Relaxed structures from a DFT study of Pb on Mo's site in Mo (Im-3m)

They can include metastable forms and reference structures, such as a clean host or a free molecule. Learned potentials proposed many of the starting structures, and made any amorphous part.

A periodic cell (Mo215Pb), relaxed in r2SCAN:
216
Lattice="-9.4532 9.4532 9.4532 9.4532 -9.4532 9.4532 9.4532 9.4532 -9.4532" pbc="T T T"
Mo 7.823 7.823 -7.823
Mo 6.295 6.295 -6.295
Mo 9.453 6.286 -6.286
Mo 6.286 9.453 -6.286
Mo 4.727 4.727 -4.727
Mo 7.879 4.727 -4.727
Mo 11.027 4.727 -4.727
Mo 4.727 7.879 -4.727
Mo 7.877 7.877 -4.712
Mo 4.727 11.027 -4.727
Mo 3.158 3.158 -3.158
Mo 6.303 6.303 -3.152
Mo 6.301 3.15 -3.15
Mo 9.453 3.149 -3.149
Mo 12.605 3.15 -3.15
Mo 3.15 6.301 -3.15
Mo 9.453 6.301 -3.147
Mo 3.149 9.453 -3.149
Mo 6.301 9.453 -3.147
Mo 3.15 12.605 -3.15
Mo 1.63 1.63 -1.63
Mo 4.741 1.576 -1.576
Mo 7.88 1.575 -1.575
Mo 11.026 1.575 -1.575
Mo 14.165 1.576 -1.576
Mo 1.576 4.741 -1.576
Mo 4.727 4.727 -1.574
Mo 7.878 4.727 -1.575
Mo 11.028 4.727 -1.575
Mo 1.575 7.88 -1.575
Mo 4.727 7.878 -1.575
Mo 7.878 7.878 -1.573
Mo 1.575 11.026 -1.575
Mo 4.727 11.028 -1.575
Mo 1.576 14.165 -1.576
Pb 0 0 0
Mo 3.149 0 0
Mo 6.294 0 0
Mo 9.453 0 0
Mo 12.612 0 0
Mo 15.758 0 0
Mo 0 3.149 0
Mo 3.167 3.167 0
Mo 6.307 3.152 0
Mo 9.453 3.152 0
Mo 12.6 3.152 0
Mo 0 6.294 0
Mo 3.152 6.307 0
Mo 6.304 6.304 0
Mo 9.453 6.302 0
Mo 0 9.453 0
Mo 3.152 9.453 0
Mo 6.302 9.453 0
Mo 0 12.612 0
Mo 3.152 12.6 0
Mo 0 15.758 0
Mo 1.63 -1.63 1.63
Mo 4.741 -1.576 1.576
Mo 7.88 -1.575 1.575
Mo 11.026 -1.575 1.575
Mo 14.165 -1.576 1.576
Mo -1.63 1.63 1.63
Mo 1.63 1.63 1.63
Mo 4.741 1.576 1.576
Mo 7.88 1.575 1.575
Mo 11.026 1.575 1.575
Mo 14.165 1.576 1.576
Mo -1.576 4.741 1.576
Mo 1.576 4.741 1.576
Mo 4.727 4.727 1.574
Mo 7.878 4.727 1.575
Mo 11.028 4.727 1.575
Mo -1.575 7.88 1.575
Mo 1.575 7.88 1.575
Mo 4.727 7.878 1.575
Mo 7.878 7.878 1.573
Mo -1.575 11.026 1.575
Mo 1.575 11.026 1.575
Mo 4.727 11.028 1.575
Mo -1.576 14.165 1.576
Mo 1.576 14.165 1.576
Mo 6.301 -3.15 3.15
Mo 9.453 -3.149 3.149
Mo 12.605 -3.15 3.15
Mo 0 0 3.149
Mo 6.301 3.15 3.15
Mo 9.453 3.149 3.149
Mo 12.605 3.15 3.15
Mo -3.15 6.301 3.15
Mo 3.15 6.301 3.15
Mo 9.453 6.301 3.147
Mo -3.149 9.453 3.149
Mo 3.149 9.453 3.149
Mo 6.301 9.453 3.147
Mo -3.15 12.605 3.15
Mo 3.15 12.605 3.15
Mo 3.158 -3.158 3.158
Mo 3.167 0 3.167
Mo 6.307 0 3.152
Mo 9.453 0 3.152
Mo 12.6 0 3.152
Mo -3.158 3.158 3.158
Mo 0 3.167 3.167
Mo 3.158 3.158 3.158
Mo 0 6.307 3.152
Mo 6.303 6.303 3.152
Mo 0 9.453 3.152
Mo 0 12.6 3.152
Mo 4.727 -4.727 4.727
Mo 7.879 -4.727 4.727
Mo 11.027 -4.727 4.727
Mo 1.576 -1.576 4.741
Mo 4.727 -1.574 4.727
Mo 7.878 -1.575 4.727
Mo 11.028 -1.575 4.727
Mo -1.576 1.576 4.741
Mo 1.576 1.576 4.741
Mo 4.727 1.574 4.727
Mo 7.878 1.575 4.727
Mo 11.028 1.575 4.727
Mo -4.727 4.727 4.727
Mo -1.574 4.727 4.727
Mo 1.574 4.727 4.727
Mo 4.727 4.727 4.727
Mo 7.879 4.727 4.727
Mo 11.027 4.727 4.727
Mo -4.727 7.879 4.727
Mo -1.575 7.878 4.727
Mo 1.575 7.878 4.727
Mo 4.727 7.879 4.727
Mo 7.877 7.877 4.712
Mo -4.727 11.027 4.727
Mo -1.575 11.028 4.727
Mo 1.575 11.028 4.727
Mo 4.727 11.027 4.727
Mo 6.295 -6.295 6.295
Mo 9.453 -6.286 6.286
Mo 6.303 -3.152 6.303
Mo 3.15 -3.15 6.301
Mo 9.453 -3.147 6.301
Mo 0 0 6.294
Mo 3.152 0 6.307
Mo 6.304 0 6.304
Mo 9.453 0 6.302
Mo -3.15 3.15 6.301
Mo 3.15 3.15 6.301
Mo 9.453 3.147 6.301
Mo 0 3.152 6.307
Mo 6.303 3.152 6.303
Mo -6.295 6.295 6.295
Mo -3.152 6.303 6.303
Mo 0 6.304 6.304
Mo 3.152 6.303 6.303
Mo 6.295 6.295 6.295
Mo 9.453 6.286 6.286
Mo -6.286 9.453 6.286
Mo -3.147 9.453 6.301
Mo 0 9.453 6.302
Mo 3.147 9.453 6.301
Mo 6.286 9.453 6.286
Mo 7.823 -7.823 7.823
Mo -7.823 7.823 7.823
Mo 7.823 7.823 7.823
Mo 4.727 -4.727 7.879
Mo 7.877 -4.712 7.877
Mo 1.575 -1.575 7.88
Mo 4.727 -1.575 7.878
Mo 7.878 -1.573 7.878
Mo -1.575 1.575 7.88
Mo 1.575 1.575 7.88
Mo 4.727 1.575 7.878
Mo 7.878 1.573 7.878
Mo -4.727 4.727 7.879
Mo -1.575 4.727 7.878
Mo 1.575 4.727 7.878
Mo 4.727 4.727 7.879
Mo 7.877 4.712 7.877
Mo -4.712 7.877 7.877
Mo -1.573 7.878 7.878
Mo 1.573 7.878 7.878
Mo 4.712 7.877 7.877
Mo 6.286 -6.286 9.453
Mo 3.149 -3.149 9.453
Mo 6.301 -3.147 9.453
Mo 0 0 9.453
Mo 3.152 0 9.453
Mo 6.302 0 9.453
Mo -3.149 3.149 9.453
Mo 3.149 3.149 9.453
Mo 6.301 3.147 9.453
Mo 0 3.152 9.453
Mo -6.286 6.286 9.453
Mo -3.147 6.301 9.453
Mo 0 6.302 9.453
Mo 3.147 6.301 9.453
Mo 6.286 6.286 9.453
Mo 4.727 -4.727 11.027
Mo 1.575 -1.575 11.026
Mo 4.727 -1.575 11.028
Mo -1.575 1.575 11.026
Mo 1.575 1.575 11.026
Mo 4.727 1.575 11.028
Mo -4.727 4.727 11.027
Mo -1.575 4.727 11.028
Mo 1.575 4.727 11.028
Mo 4.727 4.727 11.027
Mo 3.15 -3.15 12.605
Mo 0 0 12.612
Mo 3.152 0 12.6
Mo -3.15 3.15 12.605
Mo 3.15 3.15 12.605
Mo 0 3.152 12.6
Mo 1.576 -1.576 14.165
Mo -1.576 1.576 14.165
Mo 1.576 1.576 14.165
Mo 0 0 15.758
